Relaxed crystal structures

GdAg2Si2 (I4/mmm), relaxed in r2SCAN:
{"group": "I4/mmm", "cell": {"a": 4.16, "c": 10.731}, "sites": [["Gd", "2a", 0, 0, 0], ["Ag", "4d", 0, 0.5, 0.25], ["Si", "4e", 0, 0, 0.3932]]}

GdNi2Si2 (I4/mmm), relaxed in r2SCAN:
{"group": "I4/mmm", "cell": {"a": 3.974, "c": 9.496}, "sites": [["Gd", "2a", 0, 0, 0], ["Ni", "4d", 0, 0.5, 0.25], ["Si", "4e", 0, 0, 0.3708]]}

GdNi2As2 (I4/mmm), relaxed in r2SCAN:
{"group": "I4/mmm", "cell": {"a": 4.031, "c": 9.89}, "sites": [["Gd", "2a", 0, 0, 0], ["Ni", "4d", 0, 0.5, 0.25], ["As", "4e", 0, 0, 0.3697]]}

La2GdAs2 (R-3m), relaxed in r2SCAN:
{"group": "R-3m", "cell": {"a": 4.232, "c": 30.722}, "sites": [["Gd", "3a", 0, 0, 0], ["La", "6c", 0, 0, 0.2226], ["As", "6c", 0, 0, 0.388]]}

La2GdAs2 (P-3m1), relaxed in r2SCAN:
{"group": "P-3m1", "cell": {"a": 4.236, "c": 10.335}, "sites": [["Gd", "1a", 0, 0, 0], ["As", "2d", "1/3", "2/3", 0.1623], ["La", "2d", "2/3", "1/3", 0.327]]}

GdY2As2 (R-3m), relaxed in r2SCAN:
{"group": "R-3m", "cell": {"a": 4.076, "c": 29.408}, "sites": [["Gd", "3a", 0, 0, 0], ["Y", "6c", 0, 0, 0.2207], ["As", "6c", 0, 0, 0.3924]]}

Ce2GdAs2 (R-3m), relaxed in r2SCAN:
{"group": "R-3m", "cell": {"a": 4.181, "c": 29.435}, "sites": [["Gd", "3a", 0, 0, 0], ["Ce", "6c", 0, 0, 0.2185], ["As", "6c", 0, 0, 0.391]]}

GdY2As2 (Immm), relaxed in r2SCAN:
{"group": "Immm", "cell": {"a": 4.094, "b": 12.057, "c": 5.725}, "sites": [["Gd", "2a", 0, 0, 0], ["Y", "4g", 0, 0.3328, 0], ["As", "4h", 0, 0.3305, 0.5]]}

Ca2GdAs2 (R-3m), relaxed in r2SCAN:
{"group": "R-3m", "cell": {"a": 4.253, "c": 30.821}, "sites": [["Gd", "3a", 0, 0, 0], ["Ca", "6c", 0, 0, 0.2304], ["As", "6c", 0, 0, 0.3879]]}

GdSc2Ge2 (I4/mmm), relaxed in r2SCAN:
{"group": "I4/mmm", "cell": {"a": 4.313, "c": 11.951}, "sites": [["Gd", "2a", 0, 0, 0], ["Sc", "4d", 0, 0.5, 0.25], ["Ge", "4e", 0, 0, 0.3946]]}
